Relaxed surfaces of NiO4Ba3 (Cmcm)

Miller indices refer to the conventional cell with roughly a = 4.0 Å, b = 38.8 Å, c = 3.9 Å. A slab's termination, or an adsorbate's site, needn't be the most stable one. Unless it was free, the lattice is the bulk crystal's, which may come from another functional.

A (010) slab (6 Ba, 2 Ni and 8 O atoms), relaxed in RPBE:
16
Lattice="3.9239 0 0 0 4.0629 0 0 0 32.6695" pbc="T T F"
Ba 2.943 2.031 7.92
O 0.981 0 8.049
Ba 0.981 0 10.647
O 2.943 2.031 10.572
O 0.981 0 13.393
Ba 2.943 2.031 13.574
Ni 0.981 0 15.28
O 2.943 0 15.502
O 0.981 0 17.168
Ni 2.943 0 17.389
Ba 0.981 2.031 19.096
O 2.943 0 19.277
Ba 2.943 0 22.023
O 0.981 2.031 22.098
O 2.943 0 24.621
Ba 0.981 2.031 24.75

A (010) slab with H added as an adsorbate (12 Ba, 1 H, 4 Ni and 16 O atoms), relaxed in RPBE with the first 24 atoms held:
33
Lattice="3.9239 4.0629 0 -3.9239 4.0629 0 0 0 32.6695" pbc="T T F"
Ba -0.981 2.031 6.67
Ba -0.981 6.094 6.67
O -2.943 4.063 6.799
O 0.981 4.063 6.799
O -0.981 2.031 9.322
O -0.981 6.094 9.322
Ba -2.943 4.063 9.397
Ba 0.981 4.063 9.397
O -2.943 4.063 12.143
O 0.981 4.063 12.143
Ba -0.981 2.031 12.324
Ba -0.981 6.094 12.324
Ni -2.943 4.063 14.03
Ni 0.981 4.063 14.03
O -0.981 4.063 14.252
O 2.943 4.063 14.252
O -2.943 4.063 15.918
O 0.981 4.063 15.918
Ni -0.981 4.063 16.139
Ni 2.943 4.063 16.139
Ba 0.981 2.031 17.846
Ba 0.981 6.094 17.846
O -0.981 4.063 18.027
O 2.943 4.063 18.027
Ba -0.981 4.071 20.562
Ba 2.943 4.043 20.72
O 1.045 1.983 21.003
O 0.917 6.045 21.003
O 2.943 4.345 23.344
Ba 0.943 1.941 23.547
Ba 1.019 6.004 23.547
O -0.981 4.021 23.816
H -0.981 4.029 24.8

A (010) slab (12 Ba, 4 Ni and 16 O atoms), relaxed in RPBE with the first 24 atoms held:
32
Lattice="3.9239 4.0629 0 -3.9239 4.0629 0 0 0 32.6695" pbc="T T F"
Ba -0.981 2.031 6.67
Ba -0.981 6.094 6.67
O -2.943 4.063 6.799
O 0.981 4.063 6.799
O -0.981 2.031 9.322
O -0.981 6.094 9.322
Ba -2.943 4.063 9.397
Ba 0.981 4.063 9.397
O -2.943 4.063 12.143
O 0.981 4.063 12.143
Ba -0.981 2.031 12.324
Ba -0.981 6.094 12.324
Ni -2.943 4.063 14.03
Ni 0.981 4.063 14.03
O -0.981 4.063 14.252
O 2.943 4.063 14.252
O -2.943 4.063 15.918
O 0.981 4.063 15.918
Ni -0.981 4.063 16.139
Ni 2.943 4.063 16.139
Ba 0.981 2.031 17.846
Ba 0.981 6.094 17.846
O -0.981 4.063 18.027
O 2.943 4.063 18.027
O 0.984 2.015 20.847
Ba -0.981 4.064 20.768
Ba 2.943 4.065 20.767
O 0.978 6.078 20.847
O -0.981 4.171 23.369
O 2.943 4.19 23.363
Ba 0.976 1.993 23.497
Ba 0.986 6.056 23.497
